Relaxed structures: CuHgInTe3

In CuHgInTe3, a fraction x of the Te atoms was replaced by S. Every composition used one cell of 12 atoms with 6 of these sites, and the atoms and the lattice relaxed.

CuHgInTe3 (P1), relaxed in r2SCAN (our DFT code):
12
Lattice="-2.7172 -4.4789 5.7501 2.7173 -4.48 -5.7508 7.4449 2.2397 0.004" pbc="T T T"
Cu 2.718 -4.48 -5.747
In 6.766 -4.48 -3.671
Te 3.96 -4.479 -3.477
Hg 3.255 -6.719 -1.866
Hg 3.255 -2.24 -1.866
Te 7.982 -4.48 -1.152
Te 7.982 0 -1.152
Cu 0.001 -4.48 0.004
Te 4.898 -6.719 0.528
Te 4.898 -2.24 0.528
In 4.049 -4.48 2.079
Te 1.242 -4.479 2.274

CuHgInTe3 (P1), relaxed in PBEsol (our DFT code):
12
Lattice="-2.6939 -4.4377 5.6993 2.6943 -4.4396 -5.7005 7.3806 2.219 0.0037" pbc="T T T"
In 6.702 -4.44 -3.64
Te 3.904 -4.439 -3.45
Hg 3.239 -6.659 -1.843
Hg 3.239 -2.22 -1.842
Te 0.537 -6.657 -1.132
Te 0.537 -2.219 -1.132
Cu 0.001 -4.438 0
Cu 0.001 0 0.001
Te 4.867 -6.658 0.508
Te 4.867 -2.219 0.509
In 4.008 -4.439 2.06
Te 1.21 -4.438 2.25

CuHgInTe3 (P1), relaxed in r2SCAN+D4 (our DFT code):
12
Lattice="-2.706 -4.4592 5.7245 2.706 -4.46 -5.7252 7.4131 2.2297 0.0035" pbc="T T T"
Cu 2.707 -4.46 -5.723
In 6.736 -4.46 -3.655
Te 3.941 -4.46 -3.462
Hg 3.242 -6.689 -1.855
Hg 3.242 -2.23 -1.855
Te 7.948 -4.46 -1.146
Te 7.948 0 -1.146
Cu 0.001 -4.46 0.002
Te 4.878 -6.689 0.524
Te 4.878 -2.23 0.524
In 4.03 -4.46 2.07
Te 1.235 -4.459 2.263

CuHgInTe2S (P1), relaxed in PBEsol (our DFT code):
12
Lattice="-2.5924 -4.2808 5.503 2.5835 -4.2784 -5.5053 7.1128 2.1472 0.0137" pbc="T T T"
In 6.507 -4.147 -3.582
Te 3.725 -4.283 -3.376
Hg 3.122 -2.013 -1.847
Te 0.551 -6.429 -1.07
Te 7.568 0.025 -1.089
Cu 6.753 -6.394 0.041
Cu 0.215 -4.273 0.241
S 4.559 -6.407 0.515
Te 4.758 -2.146 0.48
In 3.775 -4.396 1.904
S 1.287 -4.291 2.201
Hg 0.65 -2.275 3.7

Cu2Hg2In2Te3S3 (P1), relaxed in PBEsol (our DFT code):
12
Lattice="-2.5296 -4.2006 5.41 2.5292 -4.2041 -5.4129 6.974 2.1015 0.0248" pbc="T T T"
Te 3.701 -4.2 -3.317
Hg 3.2 -1.994 -1.683
Te 0.509 -6.28 -1.077
Te 7.447 -0.008 -1.07
Cu 6.666 -6.293 0.038
Cu -0.081 -4.196 0.299
S 4.491 -6.289 0.496
S 4.625 -2.109 0.545
In 3.758 -4.198 1.807
In 3.929 0.003 1.806
S 1.254 -4.218 2.129
Hg 0.65 -2.24 3.652

Cu2Hg2In2Te3S3 (P1), relaxed in r2SCAN+D4 (our DFT code):
12
Lattice="-2.5436 -4.208 5.4527 2.5445 -4.2114 -5.4549 6.9996 2.1041 0.0181" pbc="T T T"
Te 3.739 -4.209 -3.338
Hg 3.191 -1.999 -1.705
Te 7.51 -4.188 -1.081
Te 7.463 -0.007 -1.104
Cu 6.697 -6.303 0.041
Cu -0.079 -4.203 0.302
S 4.504 -6.299 0.514
S 4.629 -2.113 0.56
In 3.776 -4.204 1.813
In 3.95 0.004 1.817
S 1.282 -4.226 2.138
Hg 0.639 -2.249 3.676

Cu2Hg2In2TeS5 (P1), relaxed in PBEsol (our DFT code):
12
Lattice="-2.4539 -4.0497 5.2119 2.4524 -4.05 -5.2129 6.7112 2.0262 -0.0012" pbc="T T T"
In 6.134 -4.044 -3.356
S 3.646 -4.034 -3.168
Hg 2.94 -6.078 -1.752
Hg 3.07 -2.01 -1.712
S 7.196 -4.063 -1.099
Te 7.159 -0.002 -0.979
Cu -0.068 -7.887 0.148
Cu 6.647 -2.256 0.102
S 4.381 -6.066 0.467
S 4.426 -2.023 0.513
In 3.581 -4.045 1.747
S 1.119 -4.058 2.016

CuHgInS3 (P1), relaxed in r2SCAN (our DFT code):
12
Lattice="-2.4362 -3.9887 5.1312 2.4357 -3.9884 -5.1313 6.6696 1.9948 0.0012" pbc="T T T"
Cu 2.431 -3.989 -5.123
In 6.073 -3.988 -3.277
S 3.599 -3.988 -3.136
Hg 2.888 -5.981 -1.669
Hg 2.888 -1.993 -1.669
S 7.117 -3.988 -1.043
S 7.117 0 -1.043
Cu -0.005 -3.989 0.008
S 4.393 -5.983 0.515
S 4.393 -1.994 0.515
In 3.637 -3.989 1.855
S 1.163 -3.988 1.995

CuHgInS3 (P1), relaxed in PBEsol (our DFT code):
12
Lattice="-2.4137 -3.9576 5.0917 2.4135 -3.9579 -5.092 6.6096 1.9791 0.0019" pbc="T T T"
Cu 9.017 -1.979 -5.087
In 6.013 -3.958 -3.249
S 3.541 -3.958 -3.116
Hg 2.877 -5.936 -1.647
Hg 2.877 -1.979 -1.647
S 7.058 -3.958 -1.019
S 7.058 0 -1.019
Cu 6.604 -1.979 0.005
S 4.365 -5.937 0.494
S 4.365 -1.979 0.494
In 3.599 -3.958 1.843
S 1.128 -3.957 1.976

CuHgInS3 (P1), relaxed in SOGGA11 (VASP):
12
Lattice="-2.4651 -4.0916 5.2537 2.4645 -4.0936 -5.2556 6.7656 2.0468 0.0098" pbc="T T T"
S 3.594 -4.094 -3.259
In 6.105 -4.093 -3.245
Hg 3.127 -6.142 -1.709
Hg 3.127 -2.049 -1.708
S 0.515 -6.137 -1.072
S 0.516 -2.044 -1.071
Cu 6.656 -2.044 -0.119
S 4.402 -6.138 0.614
S 4.402 -2.046 0.615
S 1.129 -4.093 1.995
In 3.641 -4.092 2.01
Cu 4.192 -2.043 5.136

CuHgInS3 (P1), relaxed in r2SCAN+D4 (our DFT code):
12
Lattice="-2.4278 -3.9722 5.1111 2.4273 -3.9719 -5.1111 6.6446 1.9864 0.0003" pbc="T T T"
Cu 9.067 -1.986 -5.104
In 6.05 -3.972 -3.265
S 3.584 -3.971 -3.125
Hg 2.878 -5.957 -1.659
Hg 2.878 -1.985 -1.659
S 7.09 -3.972 -1.038
S 7.09 0 -1.038
Cu 6.64 -1.986 0.007
S 4.378 -5.958 0.509
S 4.378 -1.986 0.509
In 3.622 -3.972 1.846
S 1.156 -3.972 1.986
